Relaxed crystal structures

CeRuP (I41md), relaxed in PBE:
{"group": "I4_1md", "cell": {"a": 3.994, "c": 14.448}, "sites": [["Ce", "4a", 0, 0, 0], ["Ru", "4a", 0, 0, 0.4156], ["P", "4a", 0, 0, 0.5793]]}

CeOsSi (I41md), relaxed in PBE:
{"group": "I4_1md", "cell": {"a": 4.189, "c": 14.056}, "sites": [["Ce", "4a", 0, 0, 0], ["Os", "4a", 0, 0, 0.4083], ["Si", "4a", 0, 0, 0.5783]]}
